Relaxed structures: Pnma Cr3C(001) on Pm-3m LaSn3(100)

4 cells of Cr3C(001) on 6 of LaSn3(100), with [010] along [011]; the film is strained by +3.1% and −2.2% in the plane and −0.6% along its normal. The learned potential PET-MAD placed the film on the substrate, for up to three pairs of terminations. DFT then relaxed up to 6 Å on each side of the interface, with the rest of the substrate held and the rest of the film rigid, and the same atoms of each slab alone.

The interface (C48Cr144La18Sn54), relaxed in r2SCAN+rVV10:
264
Lattice="4.7812 4.7812 0 -14.3435 14.3435 0 0 0 40.32" pbc="T T F"
Sn -2.386 4.755 7.047
Sn 2.395 4.755 7.047
Sn -7.168 9.536 7.047
Sn -2.386 9.536 7.047
Sn -11.949 14.317 7.047
Sn -7.168 14.317 7.047
Sn -0.007 2.398 7.053
Sn -4.788 7.18 7.053
Sn -0.007 7.18 7.053
Sn -9.569 11.961 7.053
Sn -4.788 11.961 7.053
Sn -9.569 16.742 7.053
Sn -2.389 2.389 9.171
Sn -7.17 7.17 9.171
Sn -2.389 7.17 9.171
Sn -11.951 11.951 9.171
Sn -7.17 11.951 9.171
Sn -11.951 16.732 9.171
La -0.003 4.781 9.669
La 4.778 4.781 9.669
La -4.784 9.562 9.669
La -0.003 9.562 9.669
La -9.565 14.344 9.669
La -4.784 14.344 9.669
Sn 0 2.391 11.918
Sn -2.391 4.781 11.918
Sn 2.391 4.781 11.918
Sn -4.781 7.172 11.918
Sn 0 7.172 11.918
Sn -7.172 9.562 11.918
Sn -2.391 9.562 11.918
Sn -9.562 11.953 11.918
Sn -4.781 11.953 11.918
Sn -11.953 14.344 11.918
Sn -7.172 14.344 11.918
Sn -9.562 16.734 11.918
La 0 0 14.309
Sn -2.391 2.391 14.309
Sn 2.391 2.391 14.309
La -4.781 4.781 14.309
La 0 4.781 14.309
Sn -7.172 7.172 14.309
Sn -2.391 7.172 14.309
La -9.562 9.562 14.309
La -4.781 9.562 14.309
Sn -11.953 11.953 14.309
Sn -7.172 11.953 14.309
La -9.562 14.344 14.309
Sn -2.396 9.469 16.58
Sn -9.476 16.741 16.58
Sn -2.323 4.804 16.735
Sn 2.393 4.76 16.657
Sn -4.854 7.192 16.697
Sn 0.156 7.228 16.7
Sn -9.587 11.886 16.733
Sn -4.768 11.951 16.657
Sn -7.228 14.179 16.702
Sn -11.971 14.409 16.695
Sn 0.009 2.498 16.908
Sn -7.278 9.55 16.906
Sn -2.459 6.877 18.91
Sn -11.657 12.021 18.91
La -4.574 9.585 18.978
La -0.272 9.586 19.009
La -9.586 14.617 19.009
La -9.581 18.919 18.978
La 0.323 5.125 19.183
La -5.12 14.024 19.182
Sn 2.246 2.354 19.359
Sn -7.131 7.318 19.36
Sn -2.026 2.773 19.733
Sn -7.551 11.591 19.734
Cr -2.549 4.905 21.393
Cr -2.079 7.396 21.439
Cr -9.683 12.114 21.393
Cr -7.392 16.427 21.439
Cr 0.992 1.311 21.479
Cr -6.088 8.573 21.479
C -2.069 9.294 21.493
C -9.289 16.417 21.492
Cr 1.483 3.708 21.598
C 1.426 5.614 21.602
Cr 3.355 5.627 21.555
Cr -5.623 10.993 21.555
C -5.609 12.922 21.602
Cr -3.703 12.866 21.6
Cr -0.104 9.257 21.744
Cr -9.252 14.453 21.743
Cr -0.683 2.988 22.213
Cr -4.172 6.708 22.193
Cr -7.764 10.25 22.217
Cr -1.937 11.02 22.243
Cr -11.484 13.74 22.194
Cr -11.015 16.284 22.244
Cr -0.318 5.497 22.338
Cr 1.508 7.394 22.297
Cr -3.826 9.162 22.295
Cr -7.39 12.84 22.298
Cr -5.492 14.666 22.336
Cr -9.158 18.175 22.294
C 3.202 3.927 22.711
C -0.479 7.449 22.69
C -3.923 11.145 22.711
C -7.445 14.827 22.689
C -1.937 4.281 23.176
C -5.479 7.918 23.236
C -9.056 11.505 23.177
C -12.692 15.049 23.235
Cr -0.364 0.889 23.706
Cr 1.452 2.707 23.679
Cr -3.889 4.553 23.709
Cr 1.926 5.231 23.672
Cr -2.151 6.307 23.659
Cr -7.482 8.112 23.682
Cr -1.662 8.805 23.664
Cr -5.667 9.932 23.703
Cr -11.082 11.715 23.662
Cr -5.225 12.423 23.672
Cr -9.333 13.456 23.705
Cr -8.8 16.012 23.663
Cr -5.706 6.305 24.447
Cr -2.155 2.709 24.466
Cr -0.357 4.511 24.481
Cr 0.102 7.055 24.534
Cr -3.898 8.122 24.485
Cr -9.288 9.923 24.48
Cr -7.486 11.723 24.47
Cr -12.897 13.465 24.482
Cr -7.055 14.243 24.533
Cr -11.082 15.274 24.45
Cr -3.451 10.666 24.551
Cr -10.665 17.797 24.551
C -0.153 2.519 24.91
C -3.708 6.133 24.942
C -7.295 9.72 24.91
C -10.91 13.276 24.942
C 1.368 5.825 25.51
C -2.21 9.399 25.517
C -5.807 12.995 25.509
C -9.38 16.573 25.517
Cr 1.105 1.299 25.913
Cr 1.525 3.834 25.905
Cr -2.47 4.895 25.932
Cr 3.359 5.656 25.909
Cr -2.055 7.402 25.903
Cr -6.061 8.476 25.913
Cr -0.228 9.238 25.897
Cr -5.649 11.001 25.911
Cr -9.657 12.052 25.932
Cr -3.817 12.826 25.902
Cr -9.23 14.588 25.899
Cr -7.385 16.406 25.9
Cr -0.718 3.098 26.734
Cr -0.24 5.596 26.737
Cr -4.304 6.684 26.734
Cr 1.575 7.451 26.718
Cr -3.826 9.181 26.737
Cr -7.889 10.27 26.734
Cr -2.01 11.037 26.718
Cr -7.412 12.767 26.737
Cr -11.475 13.856 26.734
Cr -5.596 14.623 26.718
Cr -10.998 16.353 26.737
Cr -9.182 18.209 26.718
C 3.162 4.009 27.105
C -0.424 7.595 27.105
C -4.01 11.181 27.105
C -7.596 14.767 27.105
C -1.921 4.35 27.757
C -5.507 7.936 27.757
C -9.093 11.522 27.757
C -12.679 15.108 27.757
Cr -0.339 0.906 28.14
Cr 1.476 2.767 28.125
Cr -3.925 4.492 28.14
Cr 1.96 5.263 28.13
Cr -2.11 6.352 28.125
Cr -7.511 8.078 28.14
Cr -1.626 8.849 28.13
Cr -5.696 9.938 28.125
Cr -11.097 11.664 28.14
Cr -5.212 12.435 28.13
Cr -9.282 13.524 28.125
Cr -8.798 16.021 28.13
Cr 0.14 7.053 28.942
Cr -3.446 10.639 28.942
Cr -7.032 14.225 28.942
Cr -10.618 17.811 28.942
Cr -2.128 2.715 28.986
Cr -0.299 4.539 28.988
Cr -5.714 6.301 28.986
Cr -3.885 8.124 28.988
Cr -9.3 9.887 28.986
Cr -7.471 11.71 28.988
Cr -12.886 13.473 28.986
Cr -11.057 15.296 28.988
C -0.135 2.544 29.352
C -3.721 6.13 29.352
C -7.307 9.716 29.352
C -10.893 13.302 29.352
C 1.37 5.827 29.932
C -2.216 9.413 29.932
C -5.802 12.998 29.932
C -9.388 16.584 29.932
Cr 1.12 1.305 30.337
Cr -2.466 4.891 30.337
Cr -6.052 8.477 30.337
Cr -9.638 12.062 30.337
Cr 1.579 3.831 30.378
Cr 3.366 5.622 30.383
Cr -2.007 7.416 30.378
Cr -0.22 9.208 30.383
Cr -5.593 11.002 30.378
Cr -3.806 12.794 30.383
Cr -9.179 14.588 30.378
Cr -7.392 16.38 30.383
Cr -0.691 3.113 31.222
Cr -0.205 5.602 31.213
Cr -4.277 6.699 31.222
Cr 1.599 7.407 31.208
Cr -3.791 9.188 31.213
Cr -7.863 10.285 31.222
Cr -1.987 10.993 31.208
Cr -7.377 12.774 31.213
Cr -11.449 13.871 31.222
Cr -5.573 14.578 31.208
Cr -10.963 16.359 31.213
Cr -9.159 18.164 31.208
C 3.148 4.051 31.638
C -0.437 7.637 31.638
C -4.023 11.223 31.638
C -7.609 14.809 31.638
C -1.966 4.389 32.19
C -5.552 7.975 32.19
C -9.138 11.561 32.19
C -12.724 15.147 32.19
Cr -0.384 0.896 32.58
Cr 1.525 2.807 32.582
Cr -3.97 4.481 32.58
Cr -2.06 6.392 32.582
Cr -7.556 8.067 32.58
Cr -5.646 9.978 32.582
Cr -11.142 11.653 32.58
Cr -9.232 13.564 32.582
Cr 1.909 5.285 32.684
Cr -1.677 8.871 32.684
Cr -5.263 12.457 32.684
Cr -8.849 16.043 32.684
Cr -2.172 2.654 33.244
Cr -5.758 6.24 33.244
Cr -9.344 9.826 33.244
Cr -12.929 13.411 33.244
C -0.24 2.658 33.305
Cr -0.239 4.586 33.251
C -3.826 6.244 33.305
Cr -3.825 8.172 33.251
C -7.412 9.83 33.305
Cr -7.411 11.758 33.251
C -10.998 13.416 33.305
Cr -10.997 15.343 33.251
Cr 0.206 6.991 33.378
Cr -3.38 10.577 33.378
Cr -6.966 14.163 33.378
Cr -10.552 17.749 33.378
